Relaxed structures: Pm-3m HoTl(100) on Fm-3m Co2FeAl(100)

5 cells of HoTl(100) on 4 of Co2FeAl(100), with [02-1] along [011]; the film is strained by −4.3% and −4.3% in the plane and +9.2% along its normal. The learned potential PET-MAD placed the film on the substrate, for up to three pairs of terminations. DFT then relaxed up to 6 Å on each side of the interface, with the rest of the substrate held and the rest of the film rigid, and the same atoms of each slab alone.

The interface (20 Al, 40 Co, 20 Fe, 20 Ho and 20 Tl atoms), relaxed in r2SCAN+rVV10:
120
Lattice="7.9814 0 0 0 7.9814 0 0 0 43.2" pbc="T T F"
Al 0 0 6.968
Al 3.991 0 6.968
Fe 1.995 1.995 6.968
Fe 5.986 1.995 6.968
Al 0 3.991 6.968
Al 3.991 3.991 6.968
Fe 1.995 5.986 6.968
Fe 5.986 5.986 6.968
Co 1.995 0 8.379
Co 5.986 0 8.379
Co 0 1.995 8.379
Co 3.991 1.995 8.379
Co 1.995 3.991 8.379
Co 5.986 3.991 8.379
Co 0 5.986 8.379
Co 3.991 5.986 8.379
Fe 0 0 9.79
Fe 3.991 0 9.79
Al 1.995 1.995 9.79
Al 5.986 1.995 9.79
Fe 0 3.991 9.79
Fe 3.991 3.991 9.79
Al 1.995 5.986 9.79
Al 5.986 5.986 9.79
Co 1.995 0 11.201
Co 5.986 0 11.201
Co 0 1.995 11.201
Co 3.991 1.995 11.201
Co 1.995 3.991 11.201
Co 5.986 3.991 11.201
Co 0 5.986 11.201
Co 3.991 5.986 11.201
Al 0 0 12.612
Al 3.991 0 12.612
Fe 1.995 1.995 12.612
Fe 5.986 1.995 12.612
Al 0 3.991 12.612
Al 3.991 3.991 12.612
Fe 1.995 5.986 12.612
Fe 5.986 5.986 12.612
Co 1.995 0 14.023
Co 5.986 0 14.023
Co 0 1.995 14.023
Co 3.991 1.995 14.023
Co 1.995 3.991 14.023
Co 5.986 3.991 14.023
Co 0 5.986 14.023
Co 3.991 5.986 14.023
Fe 7.974 0.02 15.42
Al 1.982 2.012 15.444
Al 5.971 1.977 15.429
Fe 0.018 4.004 15.431
Fe 4.003 3.977 15.45
Al 2.033 6 15.433
Al 5.996 5.961 15.423
Fe 3.962 7.973 15.439
Co 0.075 6.014 16.808
Co 5.898 7.949 16.813
Co 1.972 0.037 16.869
Co 3.947 1.969 16.878
Co 7.965 2.086 16.852
Co 6.002 3.919 16.855
Co 2.047 4.022 16.875
Co 4.021 5.954 16.882
Al 7.852 0.149 18.093
Fe 6.127 5.855 18.112
Fe 5.856 1.867 18.285
Al 0.139 4.122 18.294
Fe 2.107 6.019 18.327
Fe 1.962 2.088 18.382
Al 3.993 3.879 18.374
Al 3.836 7.962 18.356
Co 0.095 6.347 19.53
Co 5.897 7.646 19.513
Co 4.441 5.857 19.643
Co 1.546 0.18 19.684
Co 7.779 2.171 19.662
Co 6.169 3.822 19.655
Co 3.929 1.817 19.928
Co 2.051 4.222 19.934
Ho 3 7.011 21.392
Ho 6.349 0.905 21.577
Ho 4.412 3.923 21.627
Ho 7.622 5.095 21.576
Ho 1.559 2.103 21.654
Tl 3.901 1.351 23.579
Tl 2.094 4.684 23.581
Tl 5.384 6.32 23.556
Tl 0.601 7.666 23.552
Tl 6.964 3.012 23.796
Ho 1.447 2.18 25.557
Ho 4.523 3.848 25.567
Ho 2.992 7.009 25.595
Ho 6.209 0.598 25.65
Ho 7.758 5.417 25.651
Tl 3.789 1.415 27.638
Tl 6.981 3.012 27.638
Tl 2.193 4.608 27.638
Tl 5.385 6.204 27.638
Tl 0.596 7.801 27.638
Ho 6.183 0.617 29.674
Ho 1.395 2.214 29.674
Ho 4.587 3.81 29.674
Ho 7.78 5.406 29.674
Ho 2.991 7.002 29.674
Tl 3.792 1.421 31.753
Tl 6.984 3.017 31.753
Tl 2.196 4.614 31.753
Tl 5.388 6.21 31.753
Tl 0.599 7.806 31.753
Ho 6.185 0.617 33.79
Ho 1.396 2.214 33.79
Ho 4.588 3.81 33.79
Ho 7.781 5.406 33.79
Ho 2.992 7.002 33.79
Tl 3.791 1.412 35.703
Tl 6.984 3.008 35.703
Tl 2.195 4.604 35.703
Tl 5.388 6.2 35.703
Tl 0.599 7.797 35.703

The strained slab of Pm-3m HoTl(100) alone (20 Ho and 20 Tl atoms), relaxed in r2SCAN+rVV10:
40
Lattice="7.9814 0 0 0 7.9814 0 0 0 28" pbc="T T F"
Ho 6.174 0.677 7.141
Ho 1.385 2.274 7.141
Ho 4.577 3.87 7.141
Ho 7.77 5.466 7.141
Ho 2.981 7.062 7.141
Tl 3.78 1.477 9.055
Tl 6.972 3.073 9.055
Tl 2.183 4.67 9.055
Tl 5.376 6.266 9.055
Tl 0.587 7.862 9.055
Ho 6.174 0.679 11.077
Ho 1.385 2.275 11.077
Ho 4.578 3.871 11.077
Ho 7.77 5.468 11.077
Ho 2.981 7.064 11.077
Tl 3.779 1.477 13.083
Tl 6.972 3.074 13.083
Tl 2.183 4.67 13.083
Tl 5.376 6.266 13.083
Tl 0.587 7.862 13.083
Ho 6.174 0.679 15.12
Ho 1.385 2.276 15.12
Ho 4.577 3.872 15.12
Ho 7.77 5.468 15.12
Ho 2.981 7.064 15.12
Tl 3.782 1.483 17.199
Tl 6.975 3.079 17.199
Tl 2.186 4.676 17.199
Tl 5.379 6.272 17.199
Tl 0.59 7.868 17.199
Ho 6.175 0.679 19.236
Ho 1.386 2.276 19.236
Ho 4.579 3.872 19.236
Ho 7.771 5.468 19.236
Ho 2.982 7.064 19.236
Tl 3.782 1.474 21.149
Tl 6.974 3.07 21.149
Tl 2.186 4.666 21.149
Tl 5.378 6.262 21.149
Tl 0.589 7.859 21.149

The interface (20 Al, 40 Co, 20 Fe, 20 Ho and 20 Tl atoms), relaxed in r2SCAN+rVV10:
120
Lattice="7.9814 0 0 0 7.9814 0 0 0 43.2" pbc="T T F"
Co 1.995 0 6.811
Co 5.986 0 6.811
Co 0 1.995 6.811
Co 3.991 1.995 6.811
Co 1.995 3.991 6.811
Co 5.986 3.991 6.811
Co 0 5.986 6.811
Co 3.991 5.986 6.811
Fe 0 0 8.222
Fe 3.991 0 8.222
Al 1.995 1.995 8.222
Al 5.986 1.995 8.222
Fe 0 3.991 8.222
Fe 3.991 3.991 8.222
Al 1.995 5.986 8.222
Al 5.986 5.986 8.222
Co 1.995 0 9.633
Co 5.986 0 9.633
Co 0 1.995 9.633
Co 3.991 1.995 9.633
Co 1.995 3.991 9.633
Co 5.986 3.991 9.633
Co 0 5.986 9.633
Co 3.991 5.986 9.633
Al 0 0 11.044
Al 3.991 0 11.044
Fe 1.995 1.995 11.044
Fe 5.986 1.995 11.044
Al 0 3.991 11.044
Al 3.991 3.991 11.044
Fe 1.995 5.986 11.044
Fe 5.986 5.986 11.044
Co 1.995 0 12.455
Co 5.986 0 12.455
Co 0 1.995 12.455
Co 3.991 1.995 12.455
Co 1.995 3.991 12.455
Co 5.986 3.991 12.455
Co 0 5.986 12.455
Co 3.991 5.986 12.455
Fe 0 0 13.866
Fe 3.991 0 13.866
Al 1.995 1.995 13.866
Al 5.986 1.995 13.866
Fe 0 3.991 13.866
Fe 3.991 3.991 13.866
Al 1.995 5.986 13.866
Al 5.986 5.986 13.866
Co 2.002 0.007 15.293
Co 0.006 1.988 15.287
Co 3.998 1.989 15.293
Co 2.002 3.997 15.287
Co 5.98 3.984 15.287
Co 3.984 5.994 15.294
Co 7.975 5.991 15.287
Co 5.979 7.975 15.294
Al 0 3.989 16.641
Al 3.99 0.001 16.718
Fe 2.025 1.995 16.706
Fe 5.986 1.966 16.707
Al 3.991 3.993 16.675
Fe 1.996 6.017 16.707
Fe 5.956 5.986 16.708
Al 0 7.978 16.675
Co 0.036 1.963 18.114
Co 2.022 4.028 18.114
Co 5.959 3.956 18.117
Co 7.945 6.008 18.117
Co 2.015 0.037 18.208
Co 4.028 1.978 18.205
Co 3.954 6.01 18.209
Co 5.965 7.944 18.206
Fe 0.001 3.983 19.209
Fe 3.99 3.997 19.418
Fe 7.978 7.977 19.418
Al 6.111 1.966 19.616
Al 2.026 2.122 19.612
Al 5.958 5.864 19.623
Al 1.872 6.016 19.619
Fe 3.992 0.008 19.71
Ho 0.005 4.058 21.835
Ho 1.611 0.315 21.881
Ho 4.29 2.384 21.881
Ho 3.689 5.628 21.89
Ho 6.348 7.696 21.89
Tl 7.244 1.772 23.928
Tl 2.248 3.275 23.938
Tl 5.726 4.75 23.948
Tl 0.738 6.276 23.958
Tl 3.979 0.025 24.052
Ho 1.568 0.819 25.943
Ho 4.777 2.44 25.939
Ho 3.199 5.588 25.941
Ho 6.401 7.222 25.938
Ho 7.979 4.014 26.1
Tl 3.987 0.026 28.02
Tl 7.179 1.623 28.02
Tl 2.39 3.219 28.02
Tl 5.583 4.815 28.02
Tl 0.794 6.411 28.02
Ho 1.592 0.824 30.056
Ho 4.785 2.421 30.056
Ho 7.978 4.017 30.056
Ho 3.189 5.613 30.056
Ho 6.381 7.21 30.056
Tl 3.99 0.032 32.135
Tl 7.182 1.628 32.135
Tl 2.394 3.225 32.135
Tl 5.586 4.821 32.135
Tl 0.797 6.417 32.135
Ho 1.594 0.824 34.172
Ho 4.786 2.421 34.172
Ho 7.979 4.017 34.172
Ho 3.19 5.613 34.172
Ho 6.382 7.21 34.172
Tl 3.989 0.022 36.085
Tl 7.182 1.619 36.085
Tl 2.393 3.215 36.085
Tl 5.585 4.811 36.085
Tl 0.797 6.408 36.085

The interface (20 Al, 40 Co, 20 Fe, 20 Ho and 20 Tl atoms), relaxed in r2SCAN+rVV10:
120
Lattice="7.9814 0 0 0 7.9814 0 0 0 43.2" pbc="T T F"
Al 0 0 6.941
Al 3.991 0 6.941
Fe 1.995 1.995 6.941
Fe 5.986 1.995 6.941
Al 0 3.991 6.941
Al 3.991 3.991 6.941
Fe 1.995 5.986 6.941
Fe 5.986 5.986 6.941
Co 1.995 0 8.352
Co 5.986 0 8.352
Co 0 1.995 8.352
Co 3.991 1.995 8.352
Co 1.995 3.991 8.352
Co 5.986 3.991 8.352
Co 0 5.986 8.352
Co 3.991 5.986 8.352
Fe 0 0 9.763
Fe 3.991 0 9.763
Al 1.995 1.995 9.763
Al 5.986 1.995 9.763
Fe 0 3.991 9.763
Fe 3.991 3.991 9.763
Al 1.995 5.986 9.763
Al 5.986 5.986 9.763
Co 1.995 0 11.174
Co 5.986 0 11.174
Co 0 1.995 11.174
Co 3.991 1.995 11.174
Co 1.995 3.991 11.174
Co 5.986 3.991 11.174
Co 0 5.986 11.174
Co 3.991 5.986 11.174
Al 0 0 12.585
Al 3.991 0 12.585
Fe 1.995 1.995 12.585
Fe 5.986 1.995 12.585
Al 0 3.991 12.585
Al 3.991 3.991 12.585
Fe 1.995 5.986 12.585
Fe 5.986 5.986 12.585
Co 1.995 0 13.995
Co 5.986 0 13.995
Co 0 1.995 13.995
Co 3.991 1.995 13.995
Co 1.995 3.991 13.995
Co 5.986 3.991 13.995
Co 0 5.986 13.995
Co 3.991 5.986 13.995
Fe 0.002 0.012 15.407
Al 1.985 2.006 15.422
Al 5.976 1.981 15.399
Fe 0.006 3.995 15.41
Fe 3.987 3.978 15.414
Al 2.01 5.99 15.4
Al 5.991 5.977 15.393
Fe 3.984 7.978 15.411
Co 1.995 0.006 16.822
Co 3.975 1.982 16.83
Co 7.957 2.031 16.821
Co 5.99 3.946 16.824
Co 1.994 4.02 16.843
Co 0.04 5.999 16.822
Co 3.992 5.962 16.839
Co 5.97 7.979 16.821
Fe 6.043 5.912 18.073
Al 7.979 0.085 18.183
Al 3.951 7.979 18.227
Fe 1.965 2.037 18.308
Fe 5.939 1.971 18.29
Al 3.964 3.937 18.257
Al 0.024 4.01 18.277
Fe 2.009 6.003 18.295
Co 1.943 0.048 19.587
Co 5.944 7.614 19.606
Co 3.962 1.935 19.671
Co 7.869 2.019 19.653
Co 1.994 4.035 19.726
Co 5.989 4.15 19.663
Co 4.321 5.96 19.709
Co 7.868 6.243 19.702
Tl 6.037 1.228 21.494
Tl 1.709 1.91 21.475
Tl 2.419 6.346 21.454
Tl 4.215 3.713 21.628
Tl 7.809 4.454 21.569
Ho 5.317 6.156 22.942
Ho 0.346 7.686 23.188
Ho 3.661 1.114 23.601
Ho 2.015 4.326 23.793
Ho 6.747 2.882 23.898
Tl 6.023 0.266 25.498
Tl 7.529 5.412 25.487
Tl 2.817 6.797 25.525
Tl 1.213 1.866 25.556
Tl 4.401 3.692 25.628
Ho 3.599 1.211 27.584
Ho 6.792 2.807 27.584
Ho 2.003 4.403 27.584
Ho 5.196 6 27.584
Ho 0.407 7.596 27.584
Tl 5.994 0.413 29.621
Tl 1.205 2.009 29.621
Tl 4.397 3.605 29.621
Tl 7.59 5.202 29.621
Tl 2.801 6.798 29.621
Ho 3.603 1.21 31.728
Ho 6.796 2.806 31.728
Ho 2.007 4.403 31.728
Ho 5.199 5.999 31.728
Ho 0.41 7.595 31.728
Tl 5.995 0.41 33.875
Tl 1.206 2.006 33.875
Tl 4.399 3.603 33.875
Tl 7.591 5.199 33.875
Tl 2.802 6.795 33.875
Ho 3.601 1.202 35.847
Ho 6.793 2.798 35.847
Ho 2.005 4.394 35.847
Ho 5.197 5.991 35.847
Ho 0.408 7.587 35.847

The strained slab of Pm-3m HoTl(100) alone (20 Ho and 20 Tl atoms), relaxed in r2SCAN+rVV10:
40
Lattice="7.9814 0 0 0 7.9814 0 0 0 28" pbc="T T F"
Tl 6.184 0.571 7.089
Tl 1.395 2.167 7.089
Tl 4.587 3.763 7.089
Tl 7.78 5.36 7.089
Tl 2.991 6.956 7.089
Ho 3.789 1.369 8.953
Ho 6.981 2.966 8.953
Ho 2.193 4.562 8.953
Ho 5.385 6.158 8.953
Ho 0.596 7.755 8.953
Tl 6.184 0.573 10.901
Tl 1.395 2.169 10.901
Tl 4.587 3.765 10.901
Tl 7.78 5.361 10.901
Tl 2.991 6.958 10.901
Ho 3.789 1.37 12.89
Ho 6.981 2.966 12.89
Ho 2.192 4.563 12.89
Ho 5.385 6.159 12.89
Ho 0.596 7.755 12.89
Tl 6.183 0.572 14.926
Tl 1.394 2.168 14.926
Tl 4.587 3.764 14.926
Tl 7.779 5.361 14.926
Tl 2.99 6.957 14.926
Ho 3.792 1.369 17.033
Ho 6.985 2.965 17.033
Ho 2.196 4.562 17.033
Ho 5.389 6.158 17.033
Ho 0.6 7.754 17.033
Tl 6.184 0.569 19.18
Tl 1.395 2.166 19.18
Tl 4.588 3.762 19.18
Tl 7.781 5.358 19.18
Tl 2.992 6.955 19.18
Ho 3.79 1.361 21.153
Ho 6.983 2.957 21.153
Ho 2.194 4.554 21.153
Ho 5.386 6.15 21.153
Ho 0.598 7.746 21.153
